Relaxed structures: C2/m CuAl(001) on P4mm PbTiO3(100)

2 cells of CuAl(001) on 3 of PbTiO3(100), with [010] along [001]; the film is strained by +1.7% and −2.1% in the plane and +0.6% along its normal. The learned potential PET-MAD placed the film on the substrate, for up to three pairs of terminations. DFT then relaxed up to 6 Å on each side of the interface, with the rest of the substrate held and the rest of the film rigid, and the same atoms of each slab alone.

The interface (30 Al, 30 Cu, 45 O, 15 Pb and 15 Ti atoms), relaxed in r2SCAN+rVV10:
135
Lattice="0 4.1329 0 -11.686 0 0 0 0 48" pbc="T T F"
O -9.741 2.581 6.61
O -5.845 2.581 6.61
O -1.95 2.581 6.61
Pb -11.676 3.959 6.622
Pb -7.781 3.959 6.622
Pb -3.886 3.959 6.622
O -9.745 0.439 8.471
O -5.849 0.439 8.471
O -1.954 0.439 8.471
Ti -9.734 2.214 8.458
Ti -5.839 2.214 8.458
Ti -1.944 2.214 8.458
O -7.793 2.579 8.49
O -3.898 2.579 8.49
O -0.002 2.579 8.49
O -9.742 2.558 10.462
O -5.847 2.558 10.462
O -1.951 2.558 10.462
Pb -11.678 4.118 10.486
Pb -7.783 4.118 10.486
Pb -3.887 4.118 10.486
O -9.738 0.443 12.396
O -5.843 0.443 12.396
O -1.948 0.443 12.396
Ti -9.738 2.231 12.396
Ti -5.843 2.231 12.396
Ti -1.948 2.231 12.396
O -7.791 2.542 12.396
O -3.895 2.542 12.396
O 0 2.542 12.396
Pb -7.791 0.016 14.344
Pb -3.895 0.016 14.344
Pb 0 0.016 14.344
O -9.738 2.542 14.344
O -5.843 2.542 14.344
O -1.948 2.542 14.344
O -9.738 0.443 16.291
O -5.843 0.443 16.291
O -1.948 0.443 16.291
Ti -9.738 2.231 16.291
Ti -5.843 2.231 16.291
Ti -1.948 2.231 16.291
O -7.791 2.542 16.291
O -3.895 2.542 16.291
O 0 2.542 16.291
Pb -7.791 0.016 18.239
Pb -3.895 0.016 18.239
Pb 0 0.016 18.239
O -9.738 2.542 18.239
O -5.843 2.542 18.239
O -1.948 2.542 18.239
Ti -9.736 2.237 20.142
O -9.741 0.44 20.208
O -5.842 0.449 20.242
O -1.947 0.449 20.239
Ti -5.846 2.246 20.19
Ti -1.944 2.244 20.186
O -11.684 2.555 20.188
O -7.793 2.555 20.188
O -3.895 2.55 20.259
Pb -11.665 0.056 22.077
Pb -7.791 0.056 22.088
Pb -3.903 0.054 22.127
O -9.742 2.546 22.082
O -5.928 2.528 22.183
O -1.864 2.522 22.185
Ti -9.731 2.174 23.932
O -9.738 0.378 23.953
O -3.892 2.449 23.99
Ti -5.818 2.307 24.09
Ti -1.962 2.291 24.07
O -5.791 0.384 24.256
O -1.992 0.387 24.277
O -11.67 2.452 24.272
O -7.811 2.45 24.278
Al -5.343 0.323 26.062
Al -2.422 0.322 26.089
Cu -9.735 0.382 26.125
Cu -3.885 2.399 26.112
Al -11.294 2.476 26.093
Al -8.181 2.475 26.112
Cu -6.01 2.412 27.263
Cu -1.771 2.411 27.304
Cu -7.602 0.384 27.385
Cu -0.18 0.381 27.389
Al -9.641 0.37 28.65
Al -3.82 2.433 28.675
Al -5.809 0.359 28.893
Al -11.653 2.439 28.898
Al -1.939 0.362 29.078
Al -7.743 2.436 29.089
Cu -3.96 0.369 30.348
Cu -11.41 0.369 30.357
Cu -9.799 2.437 30.361
Cu -5.548 2.434 30.421
Al -9.099 0.371 31.667
Al -6.286 0.37 31.71
Cu -1.847 0.372 31.688
Cu -7.69 2.439 31.688
Al -3.256 2.437 31.667
Al -0.443 2.436 31.71
Cu -11.428 0.38 33.026
Cu -3.997 0.363 32.969
Cu -9.84 2.429 32.969
Cu -5.585 2.446 33.026
Al -1.791 0.354 34.302
Al -7.634 2.421 34.302
Al -9.605 0.369 34.511
Al -3.762 2.436 34.511
Al -5.729 0.386 34.715
Al -11.572 2.453 34.715
Cu -7.777 0.362 35.993
Cu -3.522 0.378 36.047
Cu -9.365 2.445 36.047
Cu -1.934 2.428 35.993
Al -10.105 0.371 37.347
Cu -5.663 0.371 37.315
Al -1.215 0.368 37.312
Cu -11.506 2.437 37.315
Al -7.058 2.434 37.312
Al -4.262 2.438 37.347
Cu -7.781 0.371 38.591
Cu -3.521 0.369 38.564
Cu -9.364 2.436 38.564
Cu -1.938 2.438 38.591
Al -5.536 0.37 39.947
Al -11.379 2.437 39.947
Al -9.561 0.37 40.286
Al -1.943 0.37 40.297
Al -7.786 2.436 40.297
Al -3.718 2.437 40.286
Cu -11.621 0.37 41.433
Cu -5.778 2.436 41.433
Cu -7.367 0.371 41.465
Cu -1.524 2.437 41.465

The strained slab of C2/m CuAl(001) alone (30 Al and 30 Cu atoms), relaxed in r2SCAN+rVV10:
60
Lattice="0 4.1329 0 -11.686 0 0 0 0 28.8" pbc="T T F"
Cu -9.772 0.359 6.746
Cu -3.93 2.425 6.746
Al -5.298 0.359 6.755
Al -11.14 2.425 6.755
Al -2.587 0.359 6.897
Al -8.429 2.425 6.897
Cu -7.602 0.358 7.918
Cu -0.23 0.358 7.876
Cu -6.073 2.425 7.878
Cu -1.759 2.425 7.917
Al -9.662 0.357 9.243
Al -3.818 2.423 9.243
Al -5.801 0.357 9.479
Al -11.644 2.423 9.479
Al -1.905 0.357 9.709
Al -7.748 2.423 9.709
Cu -11.385 0.356 10.984
Cu -3.96 0.357 10.966
Cu -9.803 2.424 10.966
Cu -5.542 2.423 10.984
Al -9.089 0.358 12.259
Al -6.277 0.356 12.302
Cu -1.838 0.359 12.28
Cu -7.681 2.425 12.28
Al -3.246 2.424 12.259
Al -0.433 2.423 12.302
Cu -3.987 0.349 13.561
Cu -11.419 0.367 13.617
Cu -9.83 2.416 13.561
Cu -5.576 2.433 13.617
Al -1.781 0.341 14.893
Al -7.624 2.407 14.893
Al -9.595 0.356 15.102
Al -3.752 2.422 15.102
Al -5.719 0.373 15.306
Al -11.562 2.439 15.306
Cu -7.767 0.348 16.584
Cu -3.512 0.365 16.639
Cu -9.355 2.431 16.639
Cu -1.924 2.415 16.584
Al -10.095 0.358 17.939
Cu -5.654 0.357 17.906
Al -1.206 0.354 17.903
Cu -11.497 2.424 17.906
Al -7.049 2.421 17.903
Al -4.252 2.425 17.939
Cu -7.771 0.358 19.183
Cu -3.512 0.356 19.156
Cu -9.355 2.422 19.156
Cu -1.928 2.424 19.183
Al -5.526 0.357 20.539
Al -11.369 2.424 20.539
Al -9.551 0.357 20.877
Al -1.933 0.357 20.889
Al -7.776 2.423 20.889
Al -3.708 2.424 20.877
Cu -11.611 0.356 22.024
Cu -5.768 2.423 22.024
Cu -7.357 0.357 22.057
Cu -1.514 2.424 22.057

The interface (30 Al, 30 Cu, 45 O, 15 Pb and 15 Ti atoms), relaxed in r2SCAN+rVV10:
135
Lattice="0 4.1329 0 -11.686 0 0 0 0 48" pbc="T T F"
O -9.741 2.581 6.649
O -5.845 2.581 6.649
O -1.95 2.581 6.649
Pb -11.676 3.959 6.661
Pb -7.781 3.959 6.661
Pb -3.886 3.959 6.661
O -9.745 0.439 8.51
O -5.849 0.439 8.51
O -1.954 0.439 8.51
Ti -9.734 2.214 8.497
Ti -5.839 2.214 8.497
Ti -1.944 2.214 8.497
O -7.793 2.579 8.529
O -3.898 2.579 8.529
O -0.002 2.579 8.529
O -9.742 2.558 10.501
O -5.847 2.558 10.501
O -1.951 2.558 10.501
Pb -11.678 4.118 10.525
Pb -7.783 4.118 10.525
Pb -3.887 4.118 10.525
O -9.738 0.443 12.435
O -5.843 0.443 12.435
O -1.948 0.443 12.435
Ti -9.738 2.231 12.435
Ti -5.843 2.231 12.435
Ti -1.948 2.231 12.435
O -7.791 2.542 12.435
O -3.895 2.542 12.435
O 0 2.542 12.435
Pb -7.791 0.016 14.383
Pb -3.895 0.016 14.383
Pb 0 0.016 14.383
O -9.738 2.542 14.383
O -5.843 2.542 14.383
O -1.948 2.542 14.383
O -9.738 0.443 16.33
O -5.843 0.443 16.33
O -1.948 0.443 16.33
Ti -9.738 2.231 16.33
Ti -5.843 2.231 16.33
Ti -1.948 2.231 16.33
O -7.791 2.542 16.33
O -3.895 2.542 16.33
O 0 2.542 16.33
Pb -7.791 0.016 18.278
Pb -3.895 0.016 18.278
Pb 0 0.016 18.278
O -9.738 2.542 18.278
O -5.843 2.542 18.278
O -1.948 2.542 18.278
O -9.751 0.454 20.22
O -5.843 0.455 20.239
O -1.935 0.454 20.224
Ti -9.718 2.231 20.203
Ti -5.843 2.232 20.226
Ti -1.968 2.232 20.205
O -7.791 2.542 20.214
O -3.894 2.543 20.212
O -0.001 2.554 20.229
Pb -0.002 0.067 22.122
O -9.738 2.522 22.158
O -5.837 2.535 22.177
O -1.952 2.526 22.165
Pb -7.747 0.06 22.274
Pb -3.934 0.058 22.274
O -5.84 0.429 24.045
Ti -9.817 2.274 24.019
Ti -1.87 2.267 24.032
O -9.769 0.425 24.082
O -1.929 0.43 24.077
Ti -5.842 2.184 24.095
O -11.683 2.497 24.104
O -7.799 2.474 24.078
O -3.889 2.479 24.107
Cu -9.574 0.313 26.022
Cu -2.1 0.318 26.037
Cu -7.904 2.452 26.025
Cu -3.766 2.461 26.044
Al -11.604 0.339 27.285
Al -7.63 0.38 27.334
Al -5.773 2.443 27.285
Al -1.769 2.397 27.295
Al -9.794 2.4 27.517
Al -3.942 0.379 27.599
Cu -5.945 0.365 28.975
Cu -1.706 0.355 28.964
Cu -7.563 2.433 28.957
Cu -0.095 2.423 28.965
Al -11.082 0.355 30.218
Cu -9.661 2.426 30.233
Al -5.238 2.425 30.21
Al -2.405 2.427 30.238
Al -8.246 0.363 30.254
Cu -3.817 0.36 30.251
Cu -5.963 0.349 31.53
Cu -0.12 2.416 31.53
Cu -1.709 0.367 31.587
Cu -7.552 2.433 31.587
Al -3.757 0.341 32.863
Al -9.6 2.407 32.863
Al -11.572 0.356 33.072
Al -5.728 2.422 33.072
Al -7.696 0.373 33.276
Al -1.853 2.439 33.276
Cu -9.744 0.348 34.554
Cu -5.488 0.365 34.608
Cu -11.331 2.431 34.608
Cu -3.901 2.415 34.554
Cu -7.636 0.359 35.891
Al -3.201 0.358 35.87
Al -0.388 0.356 35.913
Al -9.044 2.424 35.87
Al -6.231 2.423 35.913
Cu -1.793 2.425 35.891
Cu -9.782 0.357 37.176
Cu -5.511 0.356 37.191
Cu -11.354 2.423 37.191
Cu -3.939 2.424 37.176
Al -7.575 0.357 38.439
Al -1.732 2.424 38.439
Al -3.674 0.358 38.677
Al -9.517 2.425 38.677
Al -11.5 0.355 38.917
Al -5.657 2.422 38.917
Cu -1.884 0.36 40.242
Cu -7.727 2.427 40.242
Cu -9.238 0.36 40.266
Cu -3.395 2.426 40.266
Al -6.904 0.359 41.285
Al -1.06 2.425 41.285
Cu -11.395 0.357 41.424
Al -4.176 0.359 41.425
Al -10.019 2.425 41.425
Cu -5.552 2.423 41.424

The strained slab of C2/m CuAl(001) alone (30 Al and 30 Cu atoms), relaxed in r2SCAN+rVV10:
60
Lattice="0 4.1329 0 -11.686 0 0 0 0 28.8" pbc="T T F"
Cu -9.503 0.363 6.789
Cu -2.122 0.363 6.753
Cu -7.965 2.43 6.753
Cu -3.66 2.43 6.789
Al -7.432 0.363 7.822
Al -1.589 2.43 7.822
Al -11.593 0.363 7.907
Al -5.75 2.43 7.907
Al -3.971 0.364 8.23
Al -9.814 2.43 8.23
Cu -5.956 0.362 9.636
Cu -1.719 0.364 9.588
Cu -7.562 2.43 9.589
Cu -0.113 2.429 9.636
Al -11.078 0.36 10.847
Al -5.235 2.427 10.847
Al -8.248 0.365 10.866
Cu -3.813 0.363 10.887
Cu -9.657 2.43 10.887
Al -2.405 2.432 10.866
Cu -5.959 0.354 12.162
Cu -1.705 0.371 12.219
Cu -7.548 2.438 12.219
Cu -0.116 2.421 12.162
Al -3.754 0.345 13.495
Al -9.597 2.412 13.495
Al -11.568 0.36 13.703
Al -5.725 2.427 13.703
Al -7.692 0.378 13.907
Al -1.849 2.444 13.907
Cu -9.74 0.353 15.185
Cu -5.485 0.369 15.24
Cu -11.328 2.436 15.24
Cu -3.897 2.419 15.185
Cu -7.632 0.363 16.522
Al -3.198 0.362 16.501
Al -0.385 0.361 16.544
Al -9.041 2.429 16.501
Al -6.228 2.427 16.544
Cu -1.789 2.43 16.522
Cu -9.779 0.362 17.807
Cu -5.507 0.361 17.822
Cu -11.35 2.427 17.822
Cu -3.936 2.428 17.807
Al -7.571 0.362 19.071
Al -1.728 2.428 19.071
Al -3.67 0.362 19.308
Al -9.513 2.429 19.308
Al -11.496 0.36 19.549
Al -5.654 2.426 19.549
Cu -9.235 0.364 20.898
Cu -1.88 0.365 20.874
Cu -7.723 2.431 20.874
Cu -3.392 2.431 20.898
Al -6.9 0.363 21.917
Al -1.057 2.43 21.917
Cu -11.391 0.361 22.056
Al -4.172 0.363 22.056
Al -10.015 2.43 22.056
Cu -5.548 2.428 22.056

The interface (30 Al, 30 Cu, 45 O, 15 Pb and 15 Ti atoms), relaxed in r2SCAN+rVV10:
135
Lattice="0 4.1329 0 -11.686 0 0 0 0 48" pbc="T T F"
O -9.741 2.581 6.674
O -5.845 2.581 6.674
O -1.95 2.581 6.674
Pb -11.676 3.959 6.685
Pb -7.781 3.959 6.685
Pb -3.886 3.959 6.685
O -9.745 0.439 8.534
O -5.849 0.439 8.534
O -1.954 0.439 8.534
Ti -9.734 2.214 8.521
Ti -5.839 2.214 8.521
Ti -1.944 2.214 8.521
O -7.793 2.579 8.553
O -3.898 2.579 8.553
O -0.002 2.579 8.553
O -9.742 2.558 10.526
O -5.847 2.558 10.526
O -1.951 2.558 10.526
Pb -11.678 4.118 10.549
Pb -7.783 4.118 10.549
Pb -3.887 4.118 10.549
O -9.738 0.443 12.46
O -5.843 0.443 12.46
O -1.948 0.443 12.46
Ti -9.738 2.231 12.46
Ti -5.843 2.231 12.46
Ti -1.948 2.231 12.46
O -7.791 2.542 12.46
O -3.895 2.542 12.46
O 0 2.542 12.46
Pb -7.791 0.016 14.407
Pb -3.895 0.016 14.407
Pb 0 0.016 14.407
O -9.738 2.542 14.407
O -5.843 2.542 14.407
O -1.948 2.542 14.407
O -9.738 0.443 16.355
O -5.843 0.443 16.355
O -1.948 0.443 16.355
Ti -9.738 2.231 16.355
Ti -5.843 2.231 16.355
Ti -1.948 2.231 16.355
O -7.791 2.542 16.355
O -3.895 2.542 16.355
O 0 2.542 16.355
Pb -7.791 0.016 18.303
Pb -3.895 0.016 18.303
Pb 0 0.016 18.303
O -9.738 2.542 18.303
O -5.843 2.542 18.303
O -1.948 2.542 18.303
O -9.729 0.453 20.246
O -5.854 0.455 20.245
Ti -9.761 2.231 20.224
Ti -5.816 2.232 20.227
O -3.891 2.541 20.241
O -0.002 2.544 20.237
O -1.945 0.456 20.272
Ti -1.948 2.23 20.252
O -7.793 2.553 20.262
Pb -7.789 0.059 22.133
O -9.763 2.526 22.181
O -5.829 2.534 22.179
O -1.937 2.528 22.219
Pb -3.852 0.058 22.318
Pb -0.043 0.058 22.298
Ti -9.664 2.258 24.039
Ti -5.924 2.253 24.041
O -9.723 0.425 24.105
O -5.864 0.423 24.118
O -1.943 0.432 24.089
Ti -1.942 2.191 24.134
O -7.792 2.492 24.107
O -3.896 2.474 24.12
O -11.681 2.479 24.161
Cu -9.938 0.329 26.055
Cu -5.61 0.328 26.069
Cu -11.435 2.434 26.105
Cu -4.115 2.432 26.068
Al -3.315 0.359 27.201
Al -9.15 2.407 27.227
Al -0.541 0.359 27.288
Al -6.378 2.407 27.256
Cu -1.938 2.424 27.274
Cu -7.774 0.344 27.375
Cu -9.912 0.345 28.569
Cu -5.641 0.344 28.582
Cu -11.501 2.418 28.597
Cu -4.046 2.416 28.578
Al -7.686 0.337 29.913
Al -1.85 2.406 29.874
Al -3.792 0.346 30.063
Al -9.635 2.412 30.053
Al -11.654 0.346 30.291
Al -5.812 2.412 30.267
Cu -9.431 0.349 31.629
Cu -2 0.333 31.574
Cu -7.843 2.399 31.574
Cu -3.588 2.416 31.629
Cu -11.578 0.343 32.911
Al -7.144 0.342 32.89
Al -4.331 0.341 32.933
Al -10.174 2.407 32.933
Cu -5.735 2.409 32.911
Al -1.301 2.408 32.89
Cu -2.042 0.334 34.192
Cu -9.473 0.351 34.249
Cu -7.885 2.4 34.192
Cu -3.63 2.417 34.249
Al -11.522 0.325 35.525
Al -5.679 2.392 35.525
Al -7.65 0.34 35.734
Al -1.807 2.406 35.734
Al -3.774 0.357 35.938
Al -9.617 2.424 35.938
Cu -5.824 0.338 37.216
Cu -1.56 0.341 37.226
Cu -11.667 2.405 37.216
Cu -7.403 2.408 37.226
Al -10.947 0.34 38.515
Al -8.129 0.34 38.545
Cu -3.691 0.342 38.496
Cu -9.534 2.408 38.496
Al -5.104 2.406 38.515
Al -2.286 2.407 38.545
Cu -5.838 0.341 39.835
Cu -11.681 2.407 39.835
Cu -1.556 0.339 39.871
Cu -7.399 2.406 39.871
Al -3.706 0.339 41.105
Al -9.549 2.405 41.105
Al -11.303 0.338 41.401
Al -7.77 0.337 41.403
Al -5.46 2.404 41.401
Al -1.927 2.404 41.403

The strained slab of C2/m CuAl(001) alone (30 Al and 30 Cu atoms), relaxed in r2SCAN+rVV10:
60
Lattice="0 4.1329 0 -11.686 0 0 0 0 28.8" pbc="T T F"
Cu -10.024 0.358 6.734
Cu -5.516 0.357 6.75
Cu -11.36 2.424 6.75
Cu -4.181 2.424 6.735
Al -3.291 0.358 7.772
Al -0.538 0.357 7.81
Al -9.134 2.424 7.772
Al -6.381 2.424 7.809
Cu -7.767 0.357 7.965
Cu -1.924 2.424 7.965
Cu -9.882 0.358 9.255
Cu -5.652 0.358 9.267
Cu -11.495 2.424 9.267
Cu -4.039 2.425 9.255
Al -7.678 0.355 10.54
Al -1.835 2.422 10.54
Al -3.768 0.36 10.674
Al -9.611 2.426 10.674
Al -11.657 0.357 10.9
Al -5.814 2.424 10.899
Cu -1.989 0.349 12.203
Cu -7.832 2.415 12.203
Cu -9.42 0.365 12.258
Cu -3.577 2.432 12.258
Cu -11.568 0.359 13.54
Al -7.133 0.358 13.519
Cu -5.725 2.425 13.54
Al -1.29 2.424 13.519
Al -4.321 0.356 13.562
Al -10.163 2.423 13.562
Cu -2.031 0.35 14.821
Cu -7.874 2.416 14.821
Cu -9.463 0.367 14.878
Cu -3.62 2.433 14.878
Al -11.511 0.341 16.154
Al -5.668 2.408 16.154
Al -7.639 0.356 16.362
Al -1.796 2.422 16.362
Al -3.763 0.373 16.567
Al -9.606 2.44 16.567
Cu -5.813 0.354 17.845
Cu -11.656 2.421 17.845
Cu -1.55 0.357 17.854
Cu -7.393 2.424 17.854
Al -10.936 0.356 19.144
Cu -3.68 0.358 19.125
Cu -9.524 2.424 19.125
Al -5.093 2.422 19.144
Al -8.118 0.356 19.174
Al -2.276 2.423 19.174
Cu -5.828 0.356 20.464
Cu -1.545 0.355 20.5
Cu -11.671 2.423 20.464
Cu -7.388 2.422 20.5
Al -3.695 0.355 21.734
Al -9.538 2.421 21.734
Al -11.292 0.354 22.03
Al -7.759 0.353 22.032
Al -5.449 2.42 22.03
Al -1.916 2.42 22.032
